Relaxed structures from a DFT study of interstitial H near the interface of amorphous HfO2 on amorphous Al2O3

They can include metastable forms and reference structures, such as a clean host or a free molecule. Learned potentials proposed many of the starting structures, and made any amorphous part.

A periodic cell (Al52HHf40O158, charge -1), relaxed in r2SCAN:
251
Lattice="11 0 0 0 11 0 0 0 23.3476" pbc="T T T"
Al 3.29 7.218 0.011
O 0.78 4.534 0.139
Hf 1.246 9.643 0.216
Hf 0.047 6.582 0.263
Hf 4.752 2.302 0.469
O 9.687 3.062 0.507
O 3.753 5.512 0.537
O 7 7.231 0.649
O 2.584 0.144 0.774
Hf 8.191 1.829 0.824
Hf 4.482 10.017 1.041
O 1.714 7.704 1.11
Hf 7.998 8.911 1.137
O 9.899 8.078 1.224
O 4.361 7.894 1.352
O 8.477 10.961 1.518
O 1.093 1.942 1.599
O 7.494 4.984 1.595
O 5.081 3.808 1.948
Hf 5.352 5.88 1.858
O 6.268 9.797 1.891
O 10.204 5.561 2.017
O 4.513 1.212 2.084
Hf 0.108 3.718 2.128
O 0.954 9.829 2.379
O 7.121 1.831 2.664
Hf 2.392 0.748 2.809
O 3.541 9.986 2.85
O 1.665 4.395 3.043
Hf 2.836 8.073 3.08
Hf 10.655 8.411 3.126
O 8.423 9.066 3.211
Hf 8.481 5.26 3.305
O 3.865 6.342 3.309
Hf 7.342 10.918 3.39
O 9.563 3.452 3.525
O 6.601 6.471 3.505
Hf 5.302 2.676 3.659
O 1.126 7.193 3.664
O 3.487 1.883 4.17
O 9.407 6.973 4.17
O 7.1 3.999 4.36
O 8.946 0.559 4.508
O 1.232 0.905 4.457
O 4.506 4.282 4.585
Hf 2.594 5.197 4.578
Hf 7.452 7.939 4.742
O 6.351 9.763 4.785
Hf 8.386 2.52 5.033
O 3.142 8.445 5.032
O 10.756 9.176 4.992
O 6.428 1.571 5.152
Hf 10.75 0.122 5.491
O 1.895 3.549 5.573
Hf 5.714 5.568 5.645
O 7.735 6.088 5.797
O 5.724 7.589 5.862
O 1.31 6.08 6.029
Hf 4.598 9.284 6.004
O 4.138 0.264 6.077
Hf 2.606 1.661 6.1
O 10.035 5.086 6.104
Hf 10.501 7.195 6.062
O 10.275 2.101 6.187
O 8.578 8.604 6.238
O 3.805 5.835 6.5
O 1.398 0.037 6.838
O 8.09 3.179 6.905
O 4.314 2.822 6.978
Hf 0.617 4.152 7
Hf 5.625 1.242 7.166
O 0.888 8.225 7.313
O 9.875 10.643 7.418
O 7.696 0.831 7.505
O 6.267 5.007 7.528
Hf 8.41 5.116 7.484
Hf 2.535 6.972 7.624
Hf 7.89 9.843 7.568
O 5.845 10.122 7.684
O 1.58 2.453 7.835
O 3.68 8.706 7.844
O 9.601 6.912 7.858
Hf 9.394 1.812 8.072
O 10.053 3.82 8.419
O 1.477 5.362 8.394
Hf 0.625 9.947 8.357
Hf 4.839 4.05 8.588
O 3.838 0.802 8.659
O 5.964 2.375 8.902
O 4.095 5.914 9.3
O 10.979 0.838 9.37
O 8.363 9.239 9.356
Hf 4.262 9.942 9.411
O 8.354 5.49 9.541
Hf 2.188 1.67 9.603
O 3.159 3.528 9.683
O 2.102 10.349 9.746
O 2.206 7.331 9.937
Hf 9.416 7.338 9.854
O 10.967 8.697 9.919
O 8.829 2.193 9.988
O 5.774 8.462 10.012
Hf 2.159 5.252 10.281
O 5.844 10.959 10.408
Hf 9.563 4.059 10.509
O 0.763 3.802 10.554
O 5.599 4.001 10.777
Hf 5.58 1.914 10.854
Hf 4.515 7.146 10.862
O 10.516 6.058 11.002
Hf 7.228 9.609 11.056
O 3.701 1.508 11.239
O 3.625 8.971 11.234
Hf 10.178 0.847 11.284
Hf 1.508 8.896 11.343
O 8.358 7.873 11.488
O 1.267 1.456 11.584
O 8.236 0.271 11.759
O 8.231 4.44 12.041
Al 6.498 4.759 12.043
O 3.189 5.953 12.006
O 6.12 6.502 12.021
O 10.144 2.699 12.108
O 10.961 10.12 12.101
Al 0.851 3.183 12.221
Al 2.726 1.215 12.719
O 6.455 2.077 12.681
Al 10.728 6.278 12.763
O 1.098 7.454 12.83
Al 7.467 7.331 12.966
O 6.815 9.095 12.993
O 0.615 4.776 13.103
O 2.111 10.459 13.203
Al 8.107 1.329 13.316
O 2.225 2.916 13.354
O 4.232 0.645 13.642
O 9.051 6.339 13.556
Al 2.721 6.609 13.622
O 9.804 0.726 13.684
O 6.562 4.591 13.839
Al 0.32 10.665 13.868
Al 8.352 4.539 13.96
O 3.522 8.195 13.99
Al 5.612 1.548 14.18
Al 3.56 10.017 14.249
O 8.614 2.805 14.289
O 7.006 0.474 14.516
O 4.353 5.866 14.479
Al 1.507 4.083 14.674
O 6.736 7.294 14.731
Al 6.819 9.711 14.661
O 0.853 1.195 14.881
Al 10.204 2.106 14.911
Al 4.879 7.532 15.012
Al 5.372 4.612 15.12
O 1.93 5.835 15.069
O 10.813 9.627 15.214
O 10.821 3.796 15.341
O 5.163 9.493 15.286
O 5.211 2.805 15.374
O 8.215 9.168 15.606
O 8.41 5.19 15.782
O 3.047 10.794 15.767
Al 8.195 7.285 15.874
Al 2.183 1.336 16.034
O 2.389 3.193 15.984
O 9.968 7.064 16.201
O 9.638 1.199 16.322
Al 10.235 5.166 16.43
Al 9.314 10.4 16.353
Al 0.042 8.441 16.507
O 4.298 7.348 16.678
Al 2.261 6.246 16.808
O 5.85 4.885 16.865
Al 4.332 10.293 16.99
Al 5.498 2.389 17.143
O 1.612 7.91 17.145
O 5.292 0.717 17.281
Al 7.635 4.634 17.319
O 0.713 5.491 17.349
O 7.241 2.83 17.351
O 7.354 7.169 17.474
Al 8.509 1.639 17.57
O 10.334 9.681 17.642
O 8.008 10.96 17.603
O 2.504 1.544 17.735
Al 2.536 3.378 17.783
Al 5.608 7.618 17.807
O 9.573 4.345 17.915
O 3.191 5.167 17.885
O 5.526 9.336 18.025
O 2.947 10.066 18.186
O 4.417 3.16 18.398
Al 4.905 4.97 18.443
Al 2.109 8.654 18.678
Al 6.876 10.24 18.705
O 1.161 3.534 18.948
Al 0.162 5.046 19.035
O 9.137 2.033 19.139
O 7.62 5.114 19.053
Al 2.697 0.508 19.246
O 5.318 6.571 19.163
Al 8.018 6.957 19.251
Al 10.693 10.37 19.255
O 0.853 0.641 19.503
O 9.743 6.855 19.473
O 7.679 8.855 19.501
Al 8.829 3.833 19.583
O 0.678 8.977 19.676
O 1.138 6.262 19.944
O 3.078 7.932 19.922
O 6.724 0.439 20.072
Al 1.004 2.289 20.206
O 2.762 2.007 20.267
O 5.374 4.426 20.258
Al 3.995 3.211 20.404
Al 8.279 1.272 20.549
O 10.267 4.254 20.54
Al 0.001 7.542 20.455
O 3.839 10.67 20.48
O 9.477 10.77 20.451
Al 2.71 6.331 20.773
O 7.87 3.043 20.875
Al 5.723 6.082 20.978
O 7.271 6.96 20.978
O 3.007 4.553 21.114
Al 4.001 8.92 21.107
Al 7.239 8.692 21.2
Al 5.316 0.313 21.266
O 5.105 2.239 21.419
O 5.682 9.391 21.487
Al 6.411 3.489 21.648
O 4.339 6.977 21.701
O 0.476 2.428 21.911
H 1.66 0.166 22.087
O 0.015 8.079 22.154
Al 9.44 10.571 22.202
O 8.386 0.975 22.323
Al 10.394 3.881 22.36
O 6.397 5.096 22.404
O 1.949 6.383 22.408
O 8.304 9.252 22.479
O 9.435 5.545 22.737
O 3.174 9.007 22.729
Al 2.531 4.604 22.895
O 5.189 0.387 23.06
Al 1.54 1.529 23.168
O 2.913 2.83 23.186
O 6.656 2.747 23.319
Al 7.766 5.736 23.343
O 10.715 10.786 23.3

A periodic cell (Al52HHf40O158, charge +1), relaxed in HSE06:
251
Lattice="11 0 0 0 11 0 0 0 23.3476" pbc="T T T"
Al 3.296 7.139 0.077
O 0.763 4.511 0.162
Hf 0.043 6.543 0.263
Hf 1.166 9.499 0.358
O 2.399 0.167 0.456
Hf 4.691 2.264 0.459
O 9.667 3.06 0.522
O 3.763 5.433 0.539
O 7.163 7.265 0.576
Hf 8.147 1.841 0.803
Hf 4.519 9.98 1.032
Hf 8.071 8.94 1.085
O 1.741 7.604 1.171
O 10.059 8.228 1.152
O 4.426 7.797 1.375
O 8.58 10.985 1.45
O 7.438 4.971 1.589
O 1.002 1.947 1.694
O 6.319 9.802 1.821
Hf 5.328 5.779 1.899
O 4.375 1.079 1.99
O 5.033 3.71 1.969
O 10.159 5.622 1.999
Hf 0.067 3.776 2.175
O 0.823 9.909 2.326
O 7.016 1.738 2.586
O 3.36 9.908 2.641
Hf 2.329 0.723 2.771
O 1.612 4.429 3.089
Hf 2.877 7.966 3.102
Hf 10.625 8.393 3.166
O 8.443 9.042 3.166
Hf 8.417 5.263 3.334
O 3.874 6.241 3.341
Hf 7.39 10.894 3.386
O 9.535 3.489 3.543
O 6.588 6.457 3.494
Hf 5.298 2.616 3.696
O 1.132 7.237 3.706
O 3.482 1.818 4.132
O 9.406 6.965 4.174
O 7.086 3.95 4.333
O 8.973 0.577 4.474
O 1.265 0.853 4.458
O 4.526 4.216 4.629
Hf 2.616 5.116 4.653
Hf 7.458 7.924 4.74
O 6.358 9.741 4.723
O 3.23 8.512 4.962
O 10.746 9.177 4.996
O 6.471 1.539 5.144
Hf 8.394 2.514 5.073
Hf 10.763 0.122 5.504
O 1.895 3.489 5.593
Hf 5.717 5.548 5.665
O 7.745 6.03 5.743
O 5.763 7.577 5.873
O 1.33 6.046 6.049
Hf 4.646 9.275 6.035
O 4.184 0.256 6.081
Hf 2.633 1.615 6.118
O 10.059 5.092 6.145
Hf 10.528 7.179 6.088
O 10.275 2.083 6.199
O 8.564 8.602 6.227
O 3.811 5.85 6.48
O 1.407 0.021 6.837
O 8.099 3.178 6.923
O 4.345 2.804 7.002
Hf 0.632 4.123 7.038
Hf 5.646 1.229 7.21
O 0.91 8.206 7.317
O 9.894 10.625 7.414
O 7.723 0.82 7.522
O 6.278 5.008 7.536
Hf 8.427 5.116 7.496
Hf 7.923 9.832 7.59
Hf 2.544 6.958 7.664
O 5.883 10.109 7.682
O 1.598 2.42 7.846
O 3.702 8.69 7.843
O 9.583 6.933 7.86
Hf 9.415 1.803 8.104
O 10.06 3.811 8.43
O 1.511 5.328 8.406
Hf 0.633 9.937 8.371
Hf 4.871 4.032 8.629
O 3.869 0.781 8.659
O 5.99 2.36 8.935
O 4.121 5.893 9.318
O 10.979 0.811 9.376
O 8.38 9.242 9.381
Hf 4.28 9.923 9.427
O 8.374 5.49 9.543
Hf 2.217 1.647 9.616
O 3.181 3.506 9.697
O 2.118 10.343 9.742
O 2.219 7.308 9.914
Hf 9.411 7.34 9.872
O 10.984 8.687 9.92
O 8.868 2.193 10.011
O 5.786 8.464 10.023
Hf 2.195 5.239 10.297
O 5.849 10.95 10.419
Hf 9.577 4.074 10.536
O 0.767 3.832 10.57
O 5.613 3.988 10.796
Hf 5.592 1.898 10.882
Hf 4.541 7.139 10.872
O 10.492 6.069 11.028
Hf 7.24 9.614 11.078
O 3.714 1.476 11.249
O 3.624 8.951 11.226
Hf 10.182 0.864 11.302
Hf 1.513 8.895 11.341
O 8.361 7.88 11.506
O 1.276 1.472 11.577
O 8.236 0.285 11.771
O 3.201 5.98 12.016
O 6.134 6.497 12.03
O 10.161 2.716 12.13
O 8.238 4.447 12.06
Al 6.507 4.755 12.061
O 10.982 10.133 12.101
Al 0.861 3.198 12.224
Al 2.724 1.234 12.724
O 6.456 2.084 12.705
Al 10.727 6.297 12.777
O 1.101 7.47 12.826
Al 7.469 7.335 12.98
O 6.813 9.098 13.006
O 0.625 4.801 13.104
O 2.123 10.478 13.219
Al 8.106 1.334 13.332
O 2.241 2.947 13.334
O 9.05 6.352 13.581
Al 2.722 6.653 13.622
O 4.209 0.69 13.695
O 9.804 0.732 13.684
O 6.565 4.606 13.857
Al 0.33 10.68 13.857
Al 8.354 4.551 13.971
O 3.531 8.229 14.011
Al 5.619 1.563 14.202
O 8.618 2.817 14.297
Al 3.555 10.046 14.28
O 7.005 0.48 14.53
O 4.353 5.894 14.5
Al 1.507 4.144 14.645
Al 6.822 9.713 14.669
O 0.866 1.236 14.823
O 6.734 7.321 14.751
Al 10.214 2.133 14.89
Al 4.88 7.553 15.025
Al 5.364 4.629 15.124
O 1.922 5.9 15.064
O 10.828 9.659 15.219
O 10.832 3.824 15.343
O 5.165 9.531 15.316
O 5.22 2.823 15.39
O 8.226 9.18 15.608
O 8.419 5.21 15.801
O 3.042 10.818 15.813
Al 2.212 1.411 15.928
O 2.433 3.268 15.919
Al 8.209 7.301 15.87
O 9.98 7.09 16.209
O 9.659 1.222 16.308
Al 9.334 10.424 16.318
Al 10.247 5.195 16.427
Al 0.053 8.467 16.507
O 4.298 7.385 16.694
Al 2.278 6.317 16.794
O 5.833 4.888 16.883
Al 4.365 10.329 16.996
Al 5.5 2.436 17.154
O 1.631 7.979 17.185
O 5.268 0.77 17.337
Al 7.619 4.679 17.325
O 0.734 5.537 17.338
O 7.247 2.867 17.362
Al 8.512 1.666 17.535
O 7.361 7.161 17.479
O 2.377 1.643 17.636
O 10.329 9.698 17.63
O 8.014 10.99 17.577
Al 2.494 3.48 17.712
Al 5.621 7.63 17.812
O 9.609 4.402 17.944
O 3.188 5.221 17.866
O 5.539 9.355 18.042
O 3.006 10.143 18.303
O 4.352 3.181 18.396
Al 4.877 4.991 18.441
Al 2.129 8.704 18.726
Al 6.919 10.239 18.682
O 1.192 3.608 18.947
Al 0.145 5.101 19.016
Al 2.498 0.649 19.054
O 9.131 2.055 19.11
O 7.63 5.13 19.067
O 5.308 6.583 19.169
Al 8.049 6.964 19.244
Al 10.644 10.392 19.222
O 0.753 0.718 19.484
O 9.774 6.839 19.506
O 7.733 8.864 19.472
Al 8.831 3.836 19.569
O 0.674 9.036 19.694
O 1.14 6.277 19.963
O 3.064 7.943 19.983
O 6.722 0.427 20.064
Al 0.925 2.397 20.2
O 5.341 4.42 20.25
O 2.705 1.957 20.25
Al 3.957 3.186 20.35
O 9.434 10.798 20.403
Al 8.274 1.296 20.511
O 10.303 4.161 20.543
Al 0.029 7.572 20.464
O 7.831 3.043 20.834
Al 2.699 6.294 20.79
O 3.688 10.66 20.782
Al 5.761 6.071 20.951
O 7.281 6.992 20.952
O 2.982 4.511 21.119
Al 4.039 8.75 21.231
Al 7.298 8.718 21.17
Al 5.394 0.302 21.288
O 5.062 2.203 21.375
O 5.69 9.389 21.394
H 3.118 0.046 21.458
Al 6.374 3.478 21.618
O 4.36 6.946 21.724
O 0.486 2.414 21.932
O 0.079 8.073 22.176
Al 9.515 10.655 22.15
O 8.443 1.032 22.296
Al 10.374 3.868 22.377
O 6.433 5.092 22.362
O 1.962 6.341 22.436
O 8.375 9.326 22.428
O 9.448 5.52 22.717
O 3.168 8.943 22.823
Al 2.514 4.557 22.902
O 0.053 10.947 22.891
O 5.201 0.355 23.042
O 2.839 2.795 23.227
Al 1.33 1.573 23.309
O 6.593 2.722 23.276
Al 7.779 5.713 23.337

A periodic cell (Al52HHf40O158, charge +1), relaxed in HSE06:
251
Lattice="11 0 0 0 11 0 0 0 23.3476" pbc="T T T"
O 0.792 4.543 0.092
Hf 10.962 6.582 0.185
Hf 4.82 2.32 0.456
O 9.773 2.964 0.548
O 3.855 5.557 0.535
Hf 1.263 9.691 0.537
O 6.91 7.183 0.644
Hf 8.203 1.771 0.769
Hf 4.595 10.06 0.928
Hf 7.948 8.874 1.144
O 9.735 7.953 1.216
O 1.348 7.778 1.31
O 4.373 7.888 1.365
O 8.467 10.908 1.456
O 1.248 1.912 1.598
O 7.476 4.969 1.61
O 4.268 0.999 1.828
Hf 5.416 5.862 1.901
O 5.094 3.737 1.973
O 6.208 9.769 1.996
O 2.876 9.995 2.014
O 10.228 5.552 2.055
Hf 0.099 3.766 2.153
O 0.467 10.039 2.361
O 6.963 1.724 2.526
Hf 2.415 0.863 2.891
Hf 2.913 8.022 2.986
O 1.675 4.373 3.07
Hf 10.704 8.282 3.054
O 8.427 9.053 3.2
Hf 8.488 5.257 3.321
O 3.917 6.337 3.338
Hf 7.428 10.927 3.429
O 9.599 3.45 3.526
O 6.655 6.479 3.513
Hf 5.447 2.76 3.762
O 1.312 7.207 3.808
O 3.643 1.865 4.132
O 9.441 6.952 4.17
O 7.178 3.967 4.346
O 9.047 0.613 4.461
O 1.33 0.969 4.525
O 3.468 9.087 4.509
O 4.565 4.328 4.636
Hf 2.595 5.224 4.617
Hf 7.508 7.952 4.757
O 10.802 9.118 4.932
O 6.53 9.836 4.918
O 6.568 1.583 5.144
Hf 8.51 2.538 5.114
Hf 10.824 0.054 5.469
O 1.982 3.551 5.613
Hf 5.698 5.644 5.713
O 7.727 6.099 5.822
O 5.746 7.66 5.817
Hf 4.679 9.373 6.021
O 4.247 0.35 6.116
O 10.011 5.026 6.09
O 1.276 6.024 6.083
Hf 10.51 7.185 6.073
Hf 2.681 1.683 6.19
O 10.326 2.086 6.213
O 8.66 8.552 6.255
O 3.765 6.056 6.385
O 1.45 0.012 6.829
O 4.405 2.854 7.04
O 8.096 3.162 6.964
Hf 0.624 4.129 7.009
Hf 5.72 1.278 7.226
O 0.914 8.22 7.298
O 9.93 10.612 7.363
O 7.775 0.812 7.534
Hf 8.423 5.104 7.502
Hf 7.932 9.828 7.543
O 6.247 5.039 7.558
Hf 2.502 6.969 7.706
O 5.89 10.146 7.704
O 3.667 8.739 7.761
O 1.615 2.426 7.853
O 9.65 6.858 7.871
Hf 9.467 1.789 8.113
O 10.082 3.805 8.434
O 1.517 5.302 8.411
Hf 0.652 9.947 8.37
O 3.87 0.809 8.685
Hf 4.923 4.022 8.715
O 6.039 2.333 8.983
O 4.127 5.888 9.315
O 8.377 9.217 9.331
O 10.991 0.792 9.376
Hf 4.272 9.926 9.403
O 8.374 5.472 9.547
Hf 2.216 1.659 9.651
O 3.196 3.505 9.706
O 2.128 10.343 9.746
O 2.232 7.305 9.901
Hf 9.438 7.321 9.858
O 10.997 8.678 9.91
O 8.901 2.172 10.014
O 5.773 8.448 9.987
Hf 2.19 5.217 10.299
O 5.819 10.918 10.447
Hf 9.588 4.054 10.534
O 0.796 3.771 10.566
O 5.607 3.959 10.816
Hf 5.582 1.855 10.917
Hf 4.534 7.139 10.873
O 10.522 6.036 11.01
Hf 7.24 9.585 11.046
O 3.626 8.948 11.219
Hf 10.175 0.852 11.318
O 3.694 1.486 11.277
Hf 1.514 8.89 11.358
O 8.371 7.861 11.477
O 1.267 1.436 11.603
O 8.223 0.263 11.754
O 8.233 4.413 12.047
O 3.201 5.955 12
O 6.139 6.482 12.009
O 10.166 2.711 12.136
Al 6.508 4.743 12.061
O 10.973 10.104 12.096
Al 0.869 3.173 12.238
O 6.443 2.04 12.725
Al 2.715 1.196 12.757
Al 10.735 6.263 12.77
O 1.1 7.441 12.818
Al 7.481 7.313 12.957
O 6.824 9.072 12.976
O 0.65 4.777 13.097
O 2.111 10.431 13.218
Al 8.088 1.29 13.336
O 2.23 2.901 13.369
O 9.051 6.317 13.551
Al 2.716 6.591 13.62
O 4.211 0.626 13.684
O 9.807 0.712 13.655
O 6.56 4.57 13.844
Al 0.32 10.644 13.863
Al 8.349 4.508 13.958
O 3.516 8.175 13.99
Al 5.605 1.503 14.22
O 8.601 2.774 14.29
Al 3.549 9.993 14.279
O 7 0.425 14.53
O 4.35 5.842 14.47
Al 1.506 4.074 14.675
O 6.728 7.295 14.716
Al 6.808 9.657 14.656
O 0.85 1.174 14.865
Al 10.201 2.092 14.886
Al 4.867 7.506 15.004
Al 5.357 4.581 15.109
O 1.93 5.825 15.068
O 10.795 9.611 15.2
O 10.81 3.786 15.315
O 5.149 9.475 15.292
O 5.205 2.778 15.388
O 8.209 9.139 15.604
O 8.396 5.172 15.772
O 3.024 10.766 15.805
Al 8.188 7.262 15.853
Al 2.159 1.32 16.036
O 2.376 3.17 15.982
O 9.957 7.047 16.174
O 9.633 1.177 16.293
Al 9.31 10.381 16.323
Al 10.215 5.151 16.405
Al 0.025 8.423 16.486
O 4.284 7.323 16.669
Al 2.242 6.246 16.799
O 5.825 4.841 16.858
Al 4.319 10.29 17.009
O 1.6 7.916 17.149
Al 5.482 2.385 17.157
O 5.265 0.713 17.318
Al 7.612 4.61 17.3
O 0.687 5.495 17.328
O 7.231 2.806 17.368
O 7.328 7.128 17.445
Al 8.51 1.621 17.54
O 10.337 9.675 17.618
O 8.004 10.946 17.577
O 2.419 1.54 17.75
Al 2.5 3.382 17.766
Al 5.597 7.6 17.783
O 9.551 4.309 17.888
O 3.158 5.162 17.877
O 5.505 9.317 18.027
O 2.958 10.079 18.265
O 4.36 3.146 18.396
Al 4.865 4.955 18.412
Al 2.071 8.666 18.679
Al 6.877 10.215 18.665
O 1.121 3.552 18.917
Al 0.096 5.057 18.995
O 7.593 5.077 19.037
O 9.166 1.99 19.112
O 5.297 6.553 19.138
Al 8.002 6.91 19.195
Al 10.655 10.351 19.233
Al 2.628 0.541 19.253
O 9.739 6.734 19.322
Al 8.804 3.787 19.539
O 7.668 8.811 19.452
O 0.81 0.62 19.579
O 0.623 8.945 19.671
O 3.022 7.947 19.947
O 6.698 0.423 20.036
O 1.101 6.221 19.964
Al 0.917 2.327 20.156
O 5.336 4.406 20.228
O 2.687 2.04 20.296
Al 3.932 3.244 20.411
Al 10.915 7.475 20.35
O 9.384 10.694 20.375
Al 8.275 1.232 20.498
O 10.233 4.186 20.529
O 3.695 10.724 20.649
O 7.814 2.98 20.793
Al 2.654 6.361 20.773
Al 5.741 6.058 20.909
O 7.284 6.938 20.94
O 2.989 4.621 21.14
Al 7.213 8.668 21.144
Al 3.965 8.923 21.1
Al 5.324 0.315 21.219
O 5.037 2.252 21.441
O 5.646 9.395 21.384
Al 6.39 3.475 21.583
O 4.394 7.009 21.651
O 0.481 2.444 21.895
O 10.721 7.816 22.033
H 2.757 0.184 22.106
Al 9.415 10.478 22.12
O 8.482 0.969 22.278
O 6.379 5.072 22.348
Al 10.347 3.865 22.356
O 2.023 6.514 22.497
O 8.199 9.252 22.478
O 9.363 5.405 22.781
O 3.209 8.998 22.791
Al 2.571 4.739 22.921
O 10.887 10.582 22.927
O 2.401 0.389 23.005
O 5.369 0.384 23.005
Al 1.577 1.951 23.184
O 3.006 3.022 23.237
O 6.707 2.752 23.258
Al 7.71 5.693 23.334
Al 3.538 7.221 23.251
